Relaxed point defects in CuAl (C2/m)

Each is one defect in a periodic cell, named by the atoms that it adds and removes. Nearby atoms may have rearranged, and its site needn't be the most stable one. Unless it was free, the lattice is the bulk crystal's, which may come from another functional.

One interstitial H atom (Al20Cu20H), relaxed in r2SCAN with the lattice free:
41
Lattice="-3.9403 -4.0654 5.6636 -7.8806 0 11.3273 -11.9907 -8.1308 0.0094" pbc="T T T"
Cu -3.972 -2.022 1.546
Cu -12.445 -8.111 2.534
Cu -9.466 -6.09 3.135
Cu -5.936 -4.05 4.099
Al -10.439 -8.12 4.293
Al -4.421 -2.042 4.302
Al -13.455 -8.122 4.815
Al -7.453 -6.087 4.806
Cu -9.918 -6.084 5.658
Al -12.383 -6.087 6.51
Al -6.395 -4.044 6.507
Al -15.415 -10.172 7.015
Al -9.398 -4.054 7.029
Cu -13.908 -8.134 7.21
Cu -7.895 -2.019 7.168
Cu -16.385 -8.14 8.181
Cu -10.369 -6.09 8.181
Al -17.889 -10.156 8.502
Al -11.891 -8.119 8.485
Al -11.885 -4.054 8.495
Cu -13.339 -6.085 8.834
Cu -7.391 -4.074 8.799
Al -8.465 -2.042 9.693
Cu -15.864 -10.153 9.771
Cu -9.868 -4.069 9.77
Al -14.378 -8.119 9.951
Al -17.38 -8.109 10.473
Al -11.377 -6.086 10.462
Cu -19.853 -12.182 11.326
H -19.853 -9.93 11.326
Cu -19.853 -8.202 11.326
Cu -13.858 -6.087 11.322
Al -16.339 -6.086 12.181
Al -10.321 -4.057 12.165
Al -13.337 -4.054 12.687
Cu -17.839 -8.115 12.881
Al -19.251 -10.173 12.95
Cu -14.377 -6.085 13.81
Al -21.818 -10.156 14.151
Cu -11.331 -4.046 14.446
Cu -19.821 -10.15 15.475
